Relaxed structures from a DFT study of these cases:
- an O vacancy with added H and F near the interface of amorphous Al2O3 on amorphous In3GaZn2O8
- an O vacancy near the interface of amorphous Al2O3 on amorphous In3GaZn2O8

They can include metastable forms and reference structures, such as a clean host or a free molecule. Learned potentials proposed many of the starting structures, and made any amorphous part.

A periodic cell (Al52FGa10HIn30O157Zn20, charge +2), relaxed in r2SCAN:
271
Lattice="11 0 0 0 11 0 0 0 26.1985" pbc="T T T"
O 0.348 10.058 0.197
O 7.543 9.474 0.25
In 8.233 3.509 0.434
O 5.538 7.152 0.617
In 2.56 3.745 0.657
Zn 6.944 0.244 0.813
Zn 3.607 0.34 0.776
O 9.227 5.177 1.017
Ga 5.732 5.267 1.058
In 3.466 7.449 1.103
In 9.395 9.1 1.097
O 5.98 3.19 1.165
O 1.317 7.721 1.158
O 3.857 5.214 1.429
In 0.097 6.015 1.44
Zn 0.053 2.42 1.642
O 9.186 2.228 1.733
O 3.275 9.674 1.735
O 3.303 2.038 1.914
Zn 1.338 9.707 1.955
O 1.035 3.986 2.281
O 5.865 0.113 2.435
O 9.447 7.483 2.423
O 0.869 0.783 2.571
O 8.863 10.514 2.586
Zn 8.461 5.722 2.724
In 5.334 2.12 2.814
O 6.527 5.632 2.769
O 3.955 7.262 3.166
Zn 4.13 5.189 3.425
Ga 10.334 0.094 3.522
Ga 2.353 1.528 3.464
Zn 8.885 2.727 3.555
O 0.575 6.513 3.638
O 0.245 9.433 3.632
In 4.303 9.466 3.553
O 7.166 1.973 3.955
O 9.446 4.508 4.034
Ga 10.196 7.736 4.132
O 4.707 3.527 4.237
O 6.157 8.938 4.241
In 7.279 10.703 4.151
O 3.603 0.398 4.272
In 0.649 4.441 4.339
Zn 2.329 7.123 4.284
O 10.04 1.491 4.638
In 6.414 6.895 4.575
O 2.656 5.293 4.839
O 1.774 2.572 4.867
O 8.54 7.128 5.031
O 2.974 8.726 5.203
Zn 1.194 9.471 5.358
O 8.847 10.152 5.589
In 6.349 2.885 5.651
O 6.854 4.993 5.703
O 10.848 8.102 5.917
Zn 4.356 0.511 6.046
O 6.413 0.519 6.033
In 3.186 3.841 6.134
In 8.959 5.025 6.072
O 5.189 6.953 6.298
O 0.098 4.824 6.353
In 9.105 1.029 6.493
Zn 1.187 1.545 6.463
O 4.561 2.369 6.651
O 8.166 2.973 6.803
O 1.302 10.632 6.838
In 8.87 8.416 6.852
Zn 0.406 6.569 7.07
In 3.893 8.286 7.1
Zn 5.857 5.474 7.324
O 10.652 1.78 7.552
O 4.331 10.332 7.633
O 2.123 2.827 7.677
O 9.366 6.458 7.683
O 1.796 7.786 7.854
O 7.18 8.784 8.03
O 4.184 4.709 8.101
In 6.437 10.8 8.056
Ga 0.917 9.487 8.189
O 8.346 0.591 8.468
In 3.972 2.572 8.715
O 10.169 9.213 8.821
In 7.785 2.791 8.895
O 5.928 1.742 8.999
In 0.36 2.998 8.987
O 6.846 4.848 8.954
O 4.366 8.057 9.224
Zn 8.658 5.627 9.272
O 9.498 3.889 9.728
Zn 2.35 7.576 9.781
O 1.796 9.703 9.816
In 3.921 10.155 9.831
In 6.55 8.141 9.899
O 3.219 1.131 10.047
In 4.871 5.218 10.045
In 9.251 0.118 10.266
O 1.799 3.647 10.32
Ga 10.156 8.087 10.333
O 6.043 10.17 10.292
O 10.812 1.434 10.48
O 0.565 6.958 10.527
O 8.517 7.204 10.478
Zn 1.437 0.453 10.652
O 4.584 3.305 10.795
O 7.972 1.774 10.947
Zn 5.98 1.848 11.002
O 3.234 6.313 11.022
O 6.017 6.516 11.205
In 1.443 5.3 11.538
Ga 2.951 2.695 11.565
O 9.848 9.482 11.607
In 9.352 3.065 11.853
O 3.694 9.472 11.949
Zn 7.874 6.398 12.202
In 4.478 7.465 12.335
O 2.064 1.231 12.356
Zn 5.571 10.336 12.408
O 10.809 4.429 12.521
O 7.905 4.511 12.604
O 5.273 1.172 12.652
O 6.246 8.592 12.726
O 2.635 4.054 12.83
O 9.97 1.496 13.307
Ga 9.94 8.834 13.363
Ga 0.782 1.347 13.621
In 2.457 9.462 13.618
O 8.675 7.458 13.702
O 0.641 8.196 13.743
O 3.364 7.55 14.029
O 5.433 3.694 14.12
Al 7.142 4.142 14.13
Al 0.28 4.287 14.174
Ga 5.853 1.809 14.254
Zn 3.658 4.39 14.351
O 7.615 2.467 14.551
In 7.113 8.695 14.578
O 1.217 10.845 14.576
O 6.463 10.683 14.701
O 0.905 2.788 14.751
O 1.338 5.475 14.818
O 9.376 9.879 14.836
F 9.72 4.811 14.932
Al 0.871 7.13 15.147
In 9.066 1.083 15.204
O 7.21 5.551 15.268
O 3.139 9.469 15.686
O 3.999 5.786 15.837
Al 8.818 6.226 15.864
Al 3.688 7.703 15.868
O 5.638 7.674 15.882
O 5.204 1.551 16.017
O 10.294 7.267 15.963
O 2.938 3.53 16.28
Al 5.706 5.823 16.334
Al 9.777 8.962 16.349
Al 1.829 10.512 16.27
Al 6.175 0.105 16.387
Al 1.188 2.625 16.527
Al 2.289 5.264 16.538
O 1.999 7.141 16.478
O 8.105 8.222 16.568
O 10.322 2.081 16.665
O 7.886 0.347 16.867
O 2.02 1.128 16.894
Al 4.466 2.878 16.971
O 0.285 9.738 16.959
O 0.559 4.27 17.135
O 5.689 4.171 17.172
O 8.859 5.149 17.338
O 5.532 9.816 17.372
Al 9.742 3.563 17.45
Al 6.5 8.214 17.473
O 8.017 2.894 17.866
O 6.599 6.372 17.917
O 3.986 7.771 17.892
Al 7.231 4.478 18.036
O 2.598 10.242 18.224
H 10.72 5.921 18.253
Al 7.906 1.243 18.395
O 2.506 5.322 18.355
Al 4.122 9.432 18.36
O 4.155 2.059 18.486
Al 2.522 1.114 18.739
Al 0.835 9.641 18.69
O 1.404 2.55 18.833
Al 2.7 6.995 18.839
Al 1.167 4.322 19.03
O 6.428 0.612 19.144
O 10.169 3.533 19.241
O 10.957 5.821 19.194
O 1.281 8.002 19.167
O 6.826 8.534 19.219
O 10.108 9.141 19.272
O 9.313 0.935 19.419
O 0.776 0.219 19.581
Al 10.869 1.87 19.595
Al 7.178 6.804 19.673
O 7.476 4.771 19.814
Al 10.602 7.539 19.942
Al 5.049 1.572 19.986
Al 9.311 5 20.021
O 8.914 6.798 20.009
O 4.527 9.395 20.139
Al 6.362 9.998 20.296
Al 9.461 10.4 20.296
O 3.319 0.896 20.426
O 3.381 6.816 20.488
O 5.888 6.399 20.84
O 1.725 4.396 20.861
O 5.903 2.862 20.965
O 7.948 10.235 21.075
O 0.422 1.921 21.31
Al 6.062 4.655 21.336
Al 4.791 7.785 21.267
O 5.551 0.395 21.383
Al 0.951 0.201 21.507
O 2.062 9.818 21.542
Al 3.78 10.501 21.5
O 9.83 4.669 21.645
Al 2.9 5.55 21.602
O 0.139 7.378 21.597
O 10.405 10.402 21.755
O 6.152 8.792 21.935
Al 1.345 3.139 22.091
O 4.298 4.593 22.162
Al 6.485 1.699 22.323
Al 1.692 8.167 22.395
Al 0.101 5.767 22.585
O 3.613 8.267 22.574
O 8.15 2.314 22.699
Al 7.513 9.59 22.667
O 7.149 4.88 22.815
O 1.876 6.321 22.815
O 2.736 2.452 22.995
Al 8.789 4.123 23.003
O 0.616 4.075 23.349
O 3.957 10.931 23.301
O 1.018 0.421 23.437
Al 4.108 3.448 23.522
O 8.935 8.902 23.477
Al 10.409 9.995 23.456
O 6.982 0.095 23.562
O 5.557 2.436 23.683
O 9.765 5.894 23.777
O 0.701 8.787 23.848
Al 2.642 0.899 23.892
O 4.945 6.39 24.075
Al 6.508 5.756 24.247
Al 4.106 7.876 24.212
Al 8.545 1.538 24.277
Al 9.191 7.386 24.441
Al 5.38 10.788 24.364
O 9.818 0.333 24.569
O 9.323 3.365 24.611
O 5.35 9.076 24.807
O 7.498 7.112 24.851
Al 0.05 3.844 24.991
O 3.974 3.396 25.303
O 2.777 8.034 25.34
Al 0.521 0.604 25.375
O 2.338 0.644 25.566
Al 5.662 2.598 25.593
O 6.562 4.59 25.578
Al 0.984 8.396 25.625
O 7.441 1.789 25.657
O 5.168 0.768 25.829
O 10.222 7.773 25.807
Al 6.51 8.214 25.844
O 0.43 2.326 25.875
O 1 4.956 25.975

A periodic cell (Al52FGa10HIn30O157Zn20, charge +2), relaxed in r2SCAN:
271
Lattice="11 0 0 0 11 0 0 0 26.1985" pbc="T T T"
O 7.549 9.486 0.245
O 0.349 10.069 0.209
In 8.224 3.52 0.442
O 5.529 7.159 0.597
In 2.562 3.732 0.663
Zn 3.621 0.326 0.774
Zn 6.958 0.25 0.815
O 9.237 5.177 1.016
Ga 5.728 5.276 1.052
In 3.462 7.45 1.105
In 9.401 9.108 1.088
O 5.991 3.19 1.155
O 1.317 7.732 1.161
O 3.856 5.211 1.425
In 0.098 6.026 1.442
Zn 0.046 2.414 1.648
O 9.18 2.221 1.721
O 3.276 9.665 1.737
O 3.299 2.023 1.913
Zn 1.341 9.713 1.964
O 1.043 3.965 2.289
O 5.853 0.108 2.421
O 9.447 7.487 2.409
O 0.862 0.776 2.571
O 8.853 10.516 2.577
Zn 8.462 5.727 2.72
In 5.333 2.116 2.793
O 6.529 5.633 2.751
O 3.943 7.248 3.171
Zn 4.103 5.17 3.423
Ga 10.324 0.087 3.516
Ga 2.342 1.529 3.468
Zn 8.871 2.716 3.545
O 0.562 6.501 3.63
O 0.236 9.427 3.635
In 4.283 9.449 3.565
O 7.158 1.96 3.945
O 9.433 4.496 4.021
Ga 10.188 7.73 4.12
In 7.259 10.691 4.137
O 4.695 3.511 4.214
O 6.145 8.92 4.224
O 3.556 0.365 4.274
In 0.634 4.423 4.332
Zn 2.31 7.108 4.282
O 10.04 1.49 4.626
In 6.391 6.876 4.559
O 2.64 5.278 4.837
O 1.761 2.559 4.882
O 8.526 7.11 5.005
O 2.936 8.708 5.21
Zn 1.168 9.475 5.37
In 6.313 2.872 5.627
O 8.829 10.146 5.57
O 6.836 4.982 5.688
O 10.826 8.088 5.914
Zn 4.316 0.497 6.038
O 6.353 0.488 5.995
In 8.939 4.995 6.06
In 3.141 3.848 6.167
O 0.079 4.815 6.334
O 5.152 6.921 6.271
In 9.116 1.024 6.473
Zn 1.156 1.55 6.49
O 4.527 2.36 6.631
O 8.126 2.945 6.768
In 8.844 8.388 6.811
O 1.212 10.624 6.864
Zn 0.371 6.547 7.068
In 3.853 8.237 7.093
Zn 5.833 5.455 7.31
O 10.611 1.852 7.551
O 4.295 10.291 7.614
O 2.102 2.806 7.706
O 9.335 6.434 7.675
O 1.752 7.751 7.868
O 7.15 8.742 7.97
In 6.412 10.758 8.005
O 4.147 4.697 8.079
Ga 0.881 9.451 8.205
O 8.322 0.545 8.408
In 3.965 2.539 8.699
In 7.752 2.742 8.855
O 6.795 4.829 8.942
O 10.134 9.182 8.858
O 5.91 1.684 8.972
In 0.35 2.983 9.055
O 4.344 7.991 9.197
Zn 8.631 5.564 9.253
O 9.423 3.816 9.702
Zn 2.276 7.515 9.8
In 6.524 8.061 9.819
O 1.78 9.65 9.823
In 3.898 10.106 9.795
O 3.208 1.089 10.027
In 4.798 5.209 10.034
In 9.24 0.027 10.183
O 6.033 10.088 10.239
O 1.803 3.678 10.348
Ga 10.112 8.015 10.351
O 10.79 1.343 10.451
O 8.47 7.136 10.469
O 0.515 6.899 10.584
Zn 1.431 0.408 10.651
O 4.591 3.27 10.744
O 7.932 1.651 10.912
Zn 5.956 1.828 10.988
O 3.2 6.309 11.046
O 5.973 6.502 11.198
Ga 2.949 2.667 11.528
O 9.713 9.413 11.594
In 1.44 5.298 11.721
In 9.255 2.928 11.835
O 3.72 9.477 11.927
Zn 7.797 6.348 12.18
O 2.073 1.192 12.339
In 4.464 7.473 12.326
Zn 5.619 10.299 12.274
O 10.79 4.113 12.387
O 7.863 4.47 12.605
O 5.326 1.109 12.652
O 2.761 3.988 12.812
O 6.275 8.578 12.755
O 9.998 1.425 13.333
Ga 9.913 8.862 13.349
Ga 0.813 1.394 13.618
In 2.517 9.574 13.626
O 0.663 8.419 13.67
O 8.656 7.367 13.784
O 1.079 5.712 13.99
O 3.37 7.605 14.019
Al 7.126 4.071 14.136
Al 0.177 4.267 14.051
O 5.443 3.587 14.186
Ga 5.894 1.687 14.291
Zn 3.687 4.308 14.374
O 7.65 2.414 14.525
In 7.075 8.773 14.61
O 1.313 10.951 14.632
O 0.957 2.876 14.715
O 9.341 9.878 14.819
O 6.46 10.738 14.812
F 9.672 4.786 14.851
Al 0.894 7.153 14.898
In 9.107 1.076 15.216
O 7.223 5.493 15.272
Al 8.832 6.378 15.468
O 3.116 9.429 15.734
O 4.04 5.759 15.831
O 10.342 7.318 15.796
Al 3.663 7.66 15.849
O 5.659 7.66 15.909
O 5.24 1.553 16.092
O 2.981 3.545 16.285
Al 5.744 5.821 16.328
O 1.961 6.936 16.254
Al 9.832 8.964 16.314
Al 1.863 10.545 16.314
Al 6.221 0.143 16.529
Al 1.23 2.66 16.487
O 8.141 8.245 16.535
O 10.381 2.126 16.631
Al 2.382 5.234 16.694
O 7.959 0.392 16.903
O 2.046 1.175 16.924
Al 4.5 2.884 16.997
O 0.637 4.337 17.011
O 0.303 9.762 16.961
O 5.693 4.193 17.226
O 9.037 5.326 17.231
Al 9.846 3.621 17.401
O 5.558 9.783 17.403
Al 6.567 8.204 17.475
H 9.672 5.874 17.748
O 8.095 3.021 17.756
O 6.668 6.361 17.925
O 3.893 7.745 17.863
Al 7.216 4.525 18.085
O 2.609 10.275 18.225
Al 4.105 9.407 18.333
Al 7.96 1.36 18.381
O 4.142 2.124 18.521
O 2.527 5.338 18.454
Al 0.85 9.66 18.702
Al 2.518 1.177 18.762
O 1.409 2.638 18.846
Al 2.719 6.998 18.956
O 6.441 0.716 19.052
Al 1.093 4.43 19.103
O 10.178 3.561 19.193
O 1.326 8.026 19.168
O 6.846 8.526 19.219
O 10.925 5.816 19.298
O 10.149 9.142 19.281
O 9.331 0.987 19.422
O 0.792 0.264 19.568
Al 10.892 1.917 19.592
Al 7.213 6.815 19.724
O 7.561 4.794 19.813
Al 10.655 7.492 19.926
Al 5.06 1.601 19.98
Al 9.415 5.066 20.072
O 8.916 6.853 20.101
O 4.534 9.384 20.119
Al 6.366 9.99 20.277
Al 9.478 10.418 20.268
O 3.33 0.913 20.434
O 3.411 6.818 20.566
O 1.744 4.421 20.93
O 5.902 6.387 20.851
O 5.931 2.879 20.971
O 7.955 10.258 21.034
O 5.584 0.398 21.328
O 0.426 1.951 21.312
Al 4.817 7.786 21.309
Al 6.062 4.658 21.385
Al 0.951 0.231 21.499
O 2.054 9.841 21.528
Al 3.779 10.497 21.482
O 0.177 7.408 21.615
O 9.871 4.638 21.687
Al 2.914 5.553 21.678
O 10.399 10.444 21.746
O 6.183 8.799 21.917
Al 1.346 3.153 22.122
O 4.319 4.587 22.203
Al 6.514 1.691 22.322
Al 1.695 8.196 22.406
Al 0.132 5.786 22.599
O 3.627 8.337 22.58
Al 7.543 9.612 22.637
O 8.167 2.329 22.712
O 7.166 4.892 22.834
O 1.903 6.36 22.873
O 2.74 2.445 23.005
Al 8.806 4.14 23.024
O 3.982 10.954 23.275
O 1.018 0.435 23.43
O 0.654 4.098 23.392
Al 10.424 10.026 23.445
O 6.985 0.103 23.53
Al 4.116 3.42 23.533
O 8.952 8.927 23.465
O 5.569 2.42 23.68
O 9.774 5.913 23.776
Al 2.649 0.886 23.882
O 0.714 8.826 23.858
O 4.97 6.446 24.02
Al 4.108 7.913 24.215
Al 8.579 1.572 24.288
Al 6.515 5.784 24.251
Al 9.201 7.409 24.429
Al 5.394 10.806 24.352
O 9.833 0.351 24.578
O 9.344 3.375 24.629
O 5.354 9.102 24.811
O 7.51 7.136 24.851
Al 0.068 3.855 25.016
O 3.986 3.391 25.309
O 2.782 8.049 25.346
Al 0.536 0.608 25.384
O 2.353 0.616 25.556
O 7.45 1.797 25.649
Al 5.67 2.59 25.591
O 6.559 4.614 25.577
Al 0.989 8.413 25.629
O 5.178 0.77 25.827
O 10.23 7.786 25.799
Al 6.512 8.232 25.841
O 0.466 2.333 25.886
O 1.013 4.968 26

A periodic cell (Al52FGa10HIn30O157Zn20, charge +2), relaxed in r2SCAN:
271
Lattice="11 0 0 0 11 0 0 0 26.1985" pbc="T T T"
O 0.344 10.049 0.199
O 7.55 9.464 0.256
In 8.243 3.498 0.42
In 2.566 3.763 0.646
O 5.553 7.144 0.61
Zn 6.939 0.232 0.809
Zn 3.595 0.356 0.768
O 9.227 5.174 1.009
Ga 5.744 5.261 1.051
In 3.485 7.456 1.102
In 9.407 9.105 1.095
O 5.983 3.191 1.168
O 1.337 7.72 1.159
O 3.868 5.222 1.425
In 0.097 6.023 1.422
Zn 0.066 2.436 1.635
O 9.2 2.237 1.735
O 3.287 9.687 1.73
O 3.316 2.056 1.902
Zn 1.352 9.709 1.947
O 1.043 4.006 2.272
O 5.883 0.118 2.445
O 9.466 7.484 2.42
O 0.887 0.798 2.565
O 8.881 10.524 2.586
Zn 8.468 5.729 2.713
In 5.341 2.126 2.822
O 6.534 5.642 2.771
O 3.998 7.284 3.159
Ga 2.369 1.546 3.448
Zn 4.173 5.216 3.417
Ga 10.35 0.114 3.518
In 4.345 9.501 3.532
Zn 8.909 2.756 3.55
O 0.61 6.54 3.634
O 0.262 9.45 3.619
O 7.188 2.001 3.946
O 9.471 4.537 4.031
Ga 10.225 7.753 4.122
O 4.733 3.551 4.241
In 7.311 10.731 4.152
O 3.65 0.446 4.256
In 0.679 4.475 4.329
Zn 2.368 7.154 4.274
O 6.186 8.969 4.255
O 10.067 1.52 4.63
In 6.444 6.927 4.573
O 1.804 2.604 4.846
O 2.692 5.325 4.83
O 8.57 7.162 5.033
O 3.026 8.762 5.18
Zn 1.238 9.492 5.327
O 8.886 10.191 5.581
In 6.392 2.914 5.65
O 6.884 5.025 5.697
O 10.89 8.137 5.902
Zn 4.385 0.547 6.039
O 6.454 0.564 6.033
In 3.231 3.855 6.095
In 8.995 5.067 6.064
O 0.136 4.856 6.35
O 5.242 7.006 6.319
Zn 1.227 1.571 6.43
In 9.134 1.067 6.49
O 4.602 2.401 6.654
O 8.216 3.015 6.805
In 8.913 8.464 6.847
O 1.403 10.667 6.792
Zn 0.457 6.613 7.047
In 3.954 8.361 7.091
Zn 5.897 5.51 7.318
O 10.711 1.751 7.55
O 4.363 10.393 7.637
O 2.159 2.862 7.653
O 9.419 6.505 7.663
O 1.869 7.843 7.816
O 7.23 8.85 8.034
O 4.233 4.747 8.108
In 6.471 10.865 8.058
Ga 0.991 9.55 8.154
O 8.382 0.657 8.479
In 4 2.627 8.712
O 10.235 9.28 8.751
In 7.834 2.847 8.909
O 6.914 4.877 8.937
O 5.962 1.823 8.998
In 0.398 3.018 8.952
Zn 8.714 5.678 9.245
O 4.416 8.155 9.271
O 9.58 3.952 9.721
Zn 2.447 7.646 9.727
O 1.859 9.766 9.794
In 6.626 8.271 9.934
In 3.985 10.233 9.873
In 4.965 5.224 10.034
O 3.258 1.196 10.073
In 9.272 0.197 10.288
O 1.889 3.655 10.275
Ga 10.208 8.178 10.263
O 6.09 10.305 10.254
O 0.621 7.046 10.409
O 8.585 7.287 10.416
O 10.848 1.496 10.471
Zn 1.458 0.487 10.649
O 4.629 3.35 10.842
Zn 6.018 1.783 10.992
O 8.014 1.85 10.955
O 3.278 6.326 10.984
O 6.101 6.559 11.138
In 1.423 5.365 11.314
Ga 3.01 2.695 11.552
O 9.965 9.548 11.57
In 9.441 3.106 11.883
O 3.688 9.52 12.028
Zn 7.952 6.436 12.11
In 4.562 7.553 12.204
O 2.025 1.314 12.342
O 10.999 4.38 12.491
O 8.002 4.572 12.54
O 6.284 8.67 12.636
O 5.197 1.298 12.673
Zn 5.49 10.423 12.775
O 2.648 4.125 12.877
O 9.944 1.445 13.279
Ga 9.965 8.861 13.324
Ga 0.741 1.192 13.62
O 8.685 7.525 13.558
In 2.405 9.221 13.616
O 0.618 8.03 13.732
Al 1.101 4.056 13.803
O 5.479 4.021 14.007
O 3.515 7.257 13.963
Al 7.271 4.264 14.094
Zn 3.847 5.106 14.069
Ga 5.702 2.154 14.193
O 7.534 2.538 14.481
O 1.208 10.683 14.513
In 7.123 8.582 14.561
O 6.32 10.511 14.641
O 1.017 2.622 14.722
O 9.412 9.892 14.789
F 9.541 4.668 14.925
O 1.359 5.357 14.882
In 8.998 1.137 15.163
Al 0.76 6.971 15.17
O 7.229 5.62 15.299
O 3.115 9.341 15.612
O 5.138 1.605 15.893
Al 8.901 5.956 15.891
Al 3.678 7.627 15.938
O 5.623 7.654 15.913
O 4.006 5.755 15.961
O 10.18 7.201 15.953
Al 1.811 10.418 16.237
Al 6.062 0.099 16.26
Al 9.736 8.952 16.305
O 2.875 3.475 16.404
Al 5.737 5.819 16.396
O 1.95 7.086 16.442
Al 1.189 2.574 16.516
O 10.308 2.031 16.622
Al 2.281 5.185 16.571
O 8.048 8.463 16.595
O 7.753 0.415 16.754
O 1.977 1.037 16.867
O 0.269 9.656 16.936
Al 4.428 2.871 16.975
O 5.698 4.138 17.19
O 0.52 4.212 17.176
O 8.859 5.079 17.435
O 5.465 9.849 17.357
Al 9.753 3.491 17.461
Al 6.505 8.272 17.468
O 8.014 2.839 17.878
O 6.627 6.374 17.931
O 3.942 7.744 17.904
Al 7.225 4.407 18.083
O 2.575 10.17 18.191
H 10.719 5.859 18.285
Al 7.872 1.175 18.351
O 4.171 1.961 18.45
O 2.473 5.295 18.386
Al 4.111 9.402 18.389
Al 2.508 1.046 18.708
Al 0.806 9.581 18.672
O 1.398 2.481 18.83
Al 2.682 6.955 18.878
Al 1.15 4.258 19.037
O 6.438 0.558 19.179
O 10.938 5.763 19.23
O 1.259 7.952 19.175
O 6.8 8.536 19.226
O 10.158 3.463 19.265
O 10.092 9.088 19.278
O 9.304 0.854 19.356
O 0.768 0.155 19.573
Al 10.857 1.803 19.585
Al 7.166 6.803 19.667
O 7.457 4.715 19.845
Al 5.039 1.518 19.978
Al 9.298 4.954 20.02
O 8.894 6.758 20.018
Al 10.583 7.493 19.955
O 4.516 9.355 20.16
Al 6.356 9.977 20.32
Al 9.445 10.351 20.289
O 3.312 0.836 20.404
O 3.376 6.783 20.512
O 5.885 6.375 20.835
O 1.725 4.344 20.865
O 5.875 2.825 20.958
O 7.944 10.209 21.097
O 0.413 1.868 21.301
Al 6.065 4.626 21.325
Al 4.79 7.751 21.287
O 5.534 0.36 21.404
Al 0.942 0.152 21.489
O 2.052 9.777 21.549
Al 3.767 10.459 21.511
Al 2.892 5.504 21.61
O 0.13 7.341 21.608
O 9.818 4.641 21.652
O 10.395 10.363 21.749
O 6.153 8.761 21.954
Al 1.332 3.09 22.086
O 4.299 4.563 22.168
Al 6.471 1.677 22.312
Al 1.687 8.128 22.401
Al 0.097 5.729 22.588
O 3.608 8.25 22.582
O 8.138 2.281 22.691
Al 7.517 9.559 22.686
O 7.145 4.85 22.811
O 1.873 6.284 22.82
O 2.73 2.411 22.989
Al 8.774 4.075 22.995
O 0.612 4.034 23.342
O 3.945 10.898 23.313
O 1 0.381 23.438
Al 4.102 3.409 23.514
O 8.944 8.879 23.491
Al 10.418 9.978 23.455
O 6.993 0.075 23.579
O 5.552 2.399 23.683
O 9.787 5.865 23.801
Al 2.623 0.863 23.889
O 0.701 8.757 23.852
O 4.959 6.391 24.063
Al 6.514 5.741 24.238
Al 4.118 7.873 24.214
Al 8.512 1.488 24.268
Al 9.21 7.361 24.45
Al 5.378 10.782 24.368
O 9.807 0.309 24.573
O 9.309 3.34 24.604
O 7.512 7.092 24.85
O 5.364 9.07 24.81
Al 0.034 3.836 24.981
O 3.976 3.388 25.296
O 2.79 8.032 25.342
Al 0.502 0.598 25.377
O 2.32 0.637 25.565
Al 5.662 2.592 25.595
O 6.563 4.573 25.568
Al 0.995 8.384 25.627
O 7.435 1.773 25.665
O 5.164 0.76 25.835
O 10.235 7.751 25.823
Al 6.527 8.202 25.837
O 0.415 2.32 25.87
O 0.995 4.949 25.961
